Relaxed crystal structures

ScInGa2N4 (Pc), relaxed in r2SCAN:
{"group": "Pn", "cell": {"a": 6.752, "b": 5.784, "c": 5.35, "beta": 89.81}, "sites": [["Sc", "2a", 0.624, 0.8393, 0.999], ["In", "2a", 0.8768, 0.3387, 1.0019], ["Ga", "2a", 0.1262, 0.8263, 0.0053], ["Ga", "2a", 0.3745, 0.3265, 0.0057], ["N", "2a", 0.1094, 0.822, 0.3698], ["N", "2a", 0.3867, 0.311, 0.3704], ["N", "2a", 0.6422, 0.8493, 0.3933], ["N", "2a", 0.8643, 0.3467, 0.409]]}

ScInN2 (R-3m), relaxed in r2SCAN:
{"group": "R-3m", "cell": {"a": 3.258, "c": 15.655}, "sites": [["Sc", "3a", 0, 0, 0], ["In", "3b", 0, 0, 0.5], ["N", "6c", 0, 0, 0.2538]]}

ScInN2 (I41/amd), relaxed in r2SCAN:
{"group": "I4_1/amd", "origin": 1, "cell": {"a": 4.595, "c": 9.116}, "sites": [["Sc", "4a", 0, 0, 0], ["In", "4b", 0, 0, 0.5], ["N", "8e", 0, 0, 0.2441]]}

Rb2ScInSe4 (R-3m), relaxed in r2SCAN:
{"group": "R-3m", "cell": {"a": 4.063, "c": 47.426}, "sites": [["Sc", "3a", 0, 0, 0], ["In", "3b", 0, 0, 0.5], ["Rb", "6c", 0, 0, 0.2507], ["Se", "6c", 0, 0, 0.1349], ["Se", "6c", 0, 0, 0.364]]}

Na2ScInSe4 (R-3m), relaxed in r2SCAN:
{"group": "R-3m", "cell": {"a": 3.962, "c": 41.499}, "sites": [["Sc", "3a", 0, 0, 0], ["In", "3b", 0, 0, 0.5], ["Na", "6c", 0, 0, 0.251], ["Se", "6c", 0, 0, 0.1292], ["Se", "6c", 0, 0, 0.3694]]}

ScInI6 (R3), relaxed in r2SCAN:
{"group": "R3", "cell": {"a": 7.342, "c": 21.408}, "sites": [["Sc", "3a", 0, 0, 0.3333], ["In", "3a", 0, 0, 0.6662], ["I", "9b", 0.3506, -0.0035, 0.0786], ["I", "9b", 0.6447, -0.0049, 0.9208]]}

ScInI6 (P-31m), relaxed in r2SCAN:
{"group": "P-31m", "cell": {"a": 7.489, "c": 7.093}, "sites": [["Sc", "1a", 0, 0, 0], ["In", "1b", 0, 0, 0.5], ["I", "6k", 0.3098, 0, 0.2466]]}

ScInI6 (Pnnm), relaxed in r2SCAN:
{"group": "Pnnm", "cell": {"a": 7.489, "b": 7.092, "c": 12.97}, "sites": [["Sc", "2a", 0, 0, 0], ["In", "2c", 0, 0.5, 0], ["I", "4g", 0.3098, 0.2464, 0], ["I", "8h", 0.8451, 0.2469, 0.1549]]}

Y2ScInN4 (P2/c), relaxed in r2SCAN:
{"group": "P2/c", "cell": {"a": 5.757, "b": 6.739, "c": 5.83, "beta": 109.58}, "sites": [["Sc", "2e", 0, 0.1221, 0.25], ["In", "2e", 0, 0.6285, 0.25], ["Y", "2f", 0.5, 0.8749, 0.25], ["Y", "2f", 0.5, 0.3748, 0.25], ["N", "4g", 0.2395, 0.1165, 1.0034], ["N", "4g", 0.2456, 0.6301, 0.993]]}

Na2ScInS4 (P2/m), relaxed in r2SCAN:
{"group": "P2/m", "cell": {"a": 6.59, "b": 3.785, "c": 6.974, "beta": 108.65}, "sites": [["Sc", "1a", 0, 0, 0], ["In", "1e", 0.5, 0.5, 0], ["Na", "1f", 0, 0.5, 0.5], ["Na", "1g", 0.5, 0, 0.5], ["S", "2m", 0.7414, 0, 0.2191], ["S", "2n", 0.2337, 0.5, 0.2195]]}
